Relaxed structures from a DFT study of the reaction H* + H* → H2(g) (recombinative desorption) at the two atoms of one dimer (Si-H and Ge-H) on otherwise clean Si0.75Ge0.25(001)-2×1, strained to the lattice of Si (−1.0%)

They can include metastable forms and reference structures, such as a clean host or a free molecule. Learned potentials proposed many of the starting structures, and made any amorphous part.

A slab (Ge28H34Si84), relaxed in r2SCAN+rVV10 with the first 64 atoms held:
146
Lattice="15.3748 0 0 0 15.3748 0 0 0 22.5" pbc="T T F"
H 1.922 0.796 6.033
H 5.766 0.796 6.033
H 9.609 0.796 6.033
H 13.453 0.758 6
H 1.922 3.047 6.033
H 5.766 3.047 6.033
H 9.609 3.047 6.033
H 13.453 3.085 6
H 1.922 4.64 6.033
H 5.766 4.64 6.033
H 9.609 4.602 6
H 13.453 4.602 6
H 1.922 6.891 6.033
H 5.766 6.891 6.033
H 9.609 6.929 6
H 13.453 6.929 6
H 1.922 8.446 6
H 5.766 8.483 6.033
H 9.609 8.483 6.033
H 13.453 8.483 6.033
H 5.766 10.735 6.033
H 9.609 10.735 6.033
H 13.453 10.735 6.033
H 1.922 10.773 6
H 1.922 12.327 6.033
H 5.766 12.327 6.033
H 9.609 12.327 6.033
H 13.453 12.327 6.033
H 1.922 14.579 6.033
H 5.766 14.579 6.033
H 9.609 14.579 6.033
H 13.453 14.579 6.033
Si 1.922 1.922 7.009
Si 5.766 1.922 7.009
Si 9.609 1.922 7.009
Ge 13.453 1.922 7.009
Si 1.922 5.766 7.009
Si 5.766 5.766 7.009
Ge 9.609 5.766 7.009
Ge 13.453 5.766 7.009
Ge 1.922 9.609 7.009
Si 5.766 9.609 7.009
Si 9.609 9.609 7.009
Si 13.453 9.609 7.009
Si 1.922 13.453 7.009
Si 5.766 13.453 7.009
Si 9.609 13.453 7.009
Si 13.453 13.453 7.009
Si 0 1.922 8.391
Ge 3.844 1.922 8.391
Si 7.687 1.922 8.391
Si 11.531 1.922 8.391
Ge 0 5.766 8.391
Si 3.844 5.766 8.391
Si 7.687 5.766 8.391
Si 11.531 5.766 8.391
Si 0 9.609 8.391
Si 3.844 9.609 8.391
Si 7.687 9.609 8.391
Si 11.531 9.609 8.391
Ge 0 13.453 8.391
Ge 3.844 13.453 8.391
Si 7.687 13.453 8.391
Si 11.531 13.453 8.391
Si 7.607 3.847 9.742
Si 11.559 3.842 9.74
Si 7.657 11.529 9.745
Si 11.531 11.53 9.741
Si 7.677 0.002 9.762
Ge 11.588 0 9.796
Si 15.358 0.026 9.777
Si 15.324 3.815 9.773
Si 3.843 3.867 9.771
Si 0.024 7.714 9.765
Si 3.895 7.691 9.751
Ge 7.661 7.684 9.791
Ge 11.575 7.687 9.779
Si 3.843 11.509 9.763
Si 15.35 11.508 9.763
Ge 3.907 15.372 9.841
Si 1.964 7.697 11.048
Si 9.593 11.515 11.04
Si 1.909 0.009 11.081
Si 1.89 3.838 11.054
Ge 9.578 3.839 11.056
Si 9.63 7.68 11.104
Si 1.905 11.532 11.054
Si 9.604 15.373 11.082
Si 13.425 3.803 11.199
Si 5.727 3.855 11.194
Si 5.748 7.688 11.229
Ge 13.433 11.539 11.223
Ge 5.747 11.551 11.229
Si 13.508 0.008 11.256
Ge 13.524 7.715 11.26
Si 5.84 15.357 11.261
Si 1.908 1.925 12.4
Si 9.592 1.904 12.437
Si 1.911 5.766 12.377
Si 9.592 5.772 12.424
Si 1.926 9.615 12.395
Si 9.595 9.61 12.395
Si 9.589 13.433 12.372
Si 1.923 13.459 12.392
Si 13.407 1.921 12.642
Ge 5.727 1.938 12.652
Ge 13.484 5.712 12.674
Ge 5.744 5.761 12.667
Ge 5.782 9.589 12.706
Si 13.478 9.637 12.7
Si 5.783 13.474 12.687
Si 13.498 13.475 12.654
Si 3.693 1.829 13.945
Si 11.421 1.816 13.94
Si 11.427 5.764 13.915
Si 3.697 5.871 13.935
Si 3.718 9.464 13.95
Si 11.438 9.589 13.895
Si 0.12 9.735 13.946
Si 0.113 13.333 13.932
Si 7.808 13.345 13.93
Si 3.746 13.596 13.911
Ge 11.457 13.571 13.942
Ge 0.047 2.026 13.967
Ge 7.755 2.042 14.038
Si 0.146 5.647 13.958
Ge 7.81 5.727 14.007
Si 7.85 9.686 13.959
Si 10.511 3.797 14.736
Si 2.824 3.853 14.678
Si 0.991 7.696 14.674
Ge 2.878 11.538 14.743
Si 10.484 11.554 14.695
Si 0.981 15.35 14.7
Si 8.694 15.362 14.688
Si 8.347 7.742 15.171
Ge 10.781 7.687 15.197
Si 10.914 0.028 15.431
Si 3.201 7.67 15.407
Si 0.576 11.54 15.436
Si 8.271 11.535 15.399
Ge 3.267 0.005 15.536
Si 0.623 3.869 15.462
Ge 8.266 3.878 15.662
H 11.419 7.699 16.591
H 7.851 7.759 16.578

A slab (Ge28H32Si84), relaxed in r2SCAN+rVV10 with the first 64 atoms held:
144
Lattice="15.3748 0 0 0 15.3748 0 0 0 22.5" pbc="T T F"
H 1.922 0.796 6.033
H 5.766 0.796 6.033
H 9.609 0.796 6.033
H 13.453 0.758 6
H 1.922 3.047 6.033
H 5.766 3.047 6.033
H 9.609 3.047 6.033
H 13.453 3.085 6
H 1.922 4.64 6.033
H 5.766 4.64 6.033
H 9.609 4.602 6
H 13.453 4.602 6
H 1.922 6.891 6.033
H 5.766 6.891 6.033
H 9.609 6.929 6
H 13.453 6.929 6
H 1.922 8.446 6
H 5.766 8.483 6.033
H 9.609 8.483 6.033
H 13.453 8.483 6.033
H 5.766 10.735 6.033
H 9.609 10.735 6.033
H 13.453 10.735 6.033
H 1.922 10.773 6
H 1.922 12.327 6.033
H 5.766 12.327 6.033
H 9.609 12.327 6.033
H 13.453 12.327 6.033
H 1.922 14.579 6.033
H 5.766 14.579 6.033
H 9.609 14.579 6.033
H 13.453 14.579 6.033
Si 1.922 1.922 7.009
Si 5.766 1.922 7.009
Si 9.609 1.922 7.009
Ge 13.453 1.922 7.009
Si 1.922 5.766 7.009
Si 5.766 5.766 7.009
Ge 9.609 5.766 7.009
Ge 13.453 5.766 7.009
Ge 1.922 9.609 7.009
Si 5.766 9.609 7.009
Si 9.609 9.609 7.009
Si 13.453 9.609 7.009
Si 1.922 13.453 7.009
Si 5.766 13.453 7.009
Si 9.609 13.453 7.009
Si 13.453 13.453 7.009
Si 0 1.922 8.391
Ge 3.844 1.922 8.391
Si 7.687 1.922 8.391
Si 11.531 1.922 8.391
Ge 0 5.766 8.391
Si 3.844 5.766 8.391
Si 7.687 5.766 8.391
Si 11.531 5.766 8.391
Si 0 9.609 8.391
Si 3.844 9.609 8.391
Si 7.687 9.609 8.391
Si 11.531 9.609 8.391
Ge 0 13.453 8.391
Ge 3.844 13.453 8.391
Si 7.687 13.453 8.391
Si 11.531 13.453 8.391
Si 7.604 3.848 9.739
Si 11.558 3.845 9.742
Si 3.895 7.691 9.748
Si 7.653 11.528 9.742
Si 11.531 11.528 9.741
Si 7.675 0.002 9.76
Ge 11.589 0 9.794
Si 15.359 0.025 9.774
Si 15.321 3.816 9.774
Si 3.839 3.867 9.77
Si 0.023 7.714 9.765
Ge 7.674 7.684 9.796
Ge 11.583 7.686 9.784
Si 3.839 11.51 9.763
Si 15.346 11.507 9.765
Ge 3.908 15.371 9.84
Si 1.965 7.698 11.046
Si 9.588 11.516 11.032
Si 1.909 0.01 11.08
Si 9.603 0 11.077
Si 1.888 3.839 11.055
Ge 9.571 3.847 11.053
Si 9.643 7.68 11.118
Si 1.901 11.533 11.056
Si 5.724 3.849 11.19
Si 13.424 3.808 11.204
Si 5.753 7.693 11.22
Ge 13.43 11.529 11.229
Ge 5.744 11.556 11.227
Si 13.511 0.007 11.251
Ge 13.532 7.711 11.269
Si 5.841 15.355 11.259
Si 1.91 1.925 12.4
Si 9.594 1.907 12.427
Si 1.912 5.77 12.375
Si 1.924 9.614 12.395
Si 9.63 9.617 12.409
Si 9.591 13.433 12.363
Si 1.922 13.461 12.393
Si 9.629 5.771 12.455
Si 13.412 1.92 12.636
Ge 5.727 5.766 12.649
Si 13.5 13.473 12.647
Ge 5.73 1.935 12.651
Ge 13.474 5.712 12.689
Ge 5.771 9.588 12.698
Si 13.463 9.631 12.715
Si 5.786 13.474 12.689
Si 3.697 1.825 13.944
Si 11.424 1.824 13.923
Si 3.694 5.874 13.937
Si 0.117 9.729 13.945
Si 0.11 13.331 13.932
Si 7.815 13.334 13.926
Si 3.747 13.597 13.91
Ge 11.458 13.556 13.927
Ge 0.049 2.025 13.965
Ge 7.761 2.044 14.03
Si 0.147 5.647 13.957
Ge 7.771 5.692 14.024
Si 11.446 5.85 13.976
Si 3.714 9.462 13.953
Si 11.445 9.501 13.953
Si 7.83 9.733 13.959
Si 2.832 3.85 14.677
Si 10.571 3.84 14.712
Si 0.995 7.693 14.676
Si 8.709 7.732 14.726
Ge 2.876 11.539 14.738
Si 10.532 11.508 14.681
Si 0.978 15.347 14.7
Si 8.698 15.359 14.677
Si 10.917 0.027 15.413
Si 3.206 7.67 15.415
Si 0.576 11.535 15.433
Si 8.312 11.545 15.424
Ge 3.267 0.003 15.538
Si 0.634 3.868 15.458
Ge 10.998 7.689 15.554
Ge 8.315 3.86 15.671

A slab (Ge28H32Si84), relaxed in r2SCAN+rVV10 with the first 64 atoms held:
144
Lattice="15.3748 0 0 0 15.3748 0 0 0 22.5" pbc="T T F"
H 1.922 0.796 6.033
H 5.766 0.796 6.033
H 9.609 0.796 6.033
H 13.453 0.758 6
H 1.922 3.047 6.033
H 5.766 3.047 6.033
H 9.609 3.047 6.033
H 13.453 3.085 6
H 1.922 4.64 6.033
H 5.766 4.64 6.033
H 9.609 4.602 6
H 13.453 4.602 6
H 1.922 6.891 6.033
H 5.766 6.891 6.033
H 9.609 6.929 6
H 13.453 6.929 6
H 1.922 8.446 6
H 5.766 8.483 6.033
H 9.609 8.483 6.033
H 13.453 8.483 6.033
H 5.766 10.735 6.033
H 9.609 10.735 6.033
H 13.453 10.735 6.033
H 1.922 10.773 6
H 1.922 12.327 6.033
H 5.766 12.327 6.033
H 9.609 12.327 6.033
H 13.453 12.327 6.033
H 1.922 14.579 6.033
H 5.766 14.579 6.033
H 9.609 14.579 6.033
H 13.453 14.579 6.033
Si 1.922 1.922 7.009
Si 5.766 1.922 7.009
Si 9.609 1.922 7.009
Ge 13.453 1.922 7.009
Si 1.922 5.766 7.009
Si 5.766 5.766 7.009
Ge 9.609 5.766 7.009
Ge 13.453 5.766 7.009
Ge 1.922 9.609 7.009
Si 5.766 9.609 7.009
Si 9.609 9.609 7.009
Si 13.453 9.609 7.009
Si 1.922 13.453 7.009
Si 5.766 13.453 7.009
Si 9.609 13.453 7.009
Si 13.453 13.453 7.009
Si 0 1.922 8.391
Ge 3.844 1.922 8.391
Si 7.687 1.922 8.391
Si 11.531 1.922 8.391
Ge 0 5.766 8.391
Si 3.844 5.766 8.391
Si 7.687 5.766 8.391
Si 11.531 5.766 8.391
Si 0 9.609 8.391
Si 3.844 9.609 8.391
Si 7.687 9.609 8.391
Si 11.531 9.609 8.391
Ge 0 13.453 8.391
Ge 3.844 13.453 8.391
Si 7.687 13.453 8.391
Si 11.531 13.453 8.391
Si 7.648 3.847 9.74
Si 11.605 3.844 9.739
Si 7.697 11.529 9.738
Si 11.573 11.53 9.74
Si 7.631 0.002 9.76
Ge 11.549 -0.001 9.794
Si 15.323 0.025 9.779
Si 15.361 3.817 9.774
Si 3.886 3.867 9.769
Si 3.849 7.691 9.751
Ge 7.62 7.685 9.796
Ge 11.527 7.689 9.782
Si 15.349 7.715 9.767
Si 0.013 11.506 9.76
Si 3.889 11.507 9.761
Ge 3.855 15.369 9.848
Si 1.941 3.838 11.044
Ge 9.631 3.849 11.048
Si 1.907 7.696 11.048
Si 1.956 11.519 11.043
Si 9.637 11.529 11.03
Si 9.552 0 11.07
Si 9.576 7.694 11.117
Si 1.854 15.37 11.105
Si 5.781 3.849 11.194
Si 13.475 3.811 11.208
Si 5.693 7.688 11.229
Ge 5.807 11.548 11.226
Ge 13.487 11.536 11.225
Si 13.46 0.012 11.252
Ge 13.462 7.715 11.265
Si 5.783 15.351 11.26
Si 1.907 1.933 12.4
Si 9.61 1.905 12.412
Si 1.9 5.764 12.369
Si 9.624 5.779 12.437
Si 1.926 9.613 12.393
Si 9.624 9.634 12.404
Si 1.932 13.424 12.401
Si 9.601 13.443 12.365
Si 13.413 1.924 12.644
Si 13.506 13.479 12.644
Ge 5.729 1.934 12.658
Ge 13.459 5.72 12.691
Ge 5.716 5.758 12.663
Ge 5.766 9.584 12.705
Si 13.458 9.638 12.709
Si 5.793 13.467 12.688
Si 11.425 2.044 13.935
Si 3.693 2.076 13.942
Si 3.672 5.652 13.938
Si 0.134 5.873 13.944
Si 0.109 9.52 13.93
Si 11.434 9.759 13.933
Si 3.762 13.321 13.914
Ge 11.469 13.363 13.924
Si 0.113 13.543 13.942
Si 7.822 13.534 13.931
Ge 0.052 1.828 13.976
Ge 7.783 1.782 13.993
Si 11.421 5.611 13.969
Ge 7.78 5.919 14.004
Si 7.829 9.499 13.97
Si 3.709 9.708 13.964
Si 10.54 0.025 14.675
Si 1.014 3.863 14.719
Si 2.81 7.689 14.672
Si 0.991 11.533 14.695
Si 8.71 11.52 14.671
Ge 2.868 15.366 14.73
Ge 8.717 3.845 14.846
Ge 10.591 7.695 14.766
Si 3.234 3.861 15.437
Si 0.595 7.702 15.395
Si 10.925 11.531 15.437
Si 8.336 15.299 15.448
Si 11.037 3.821 15.475
Si 8.304 7.753 15.504
Ge 3.278 11.536 15.543
Si 0.576 15.331 15.452
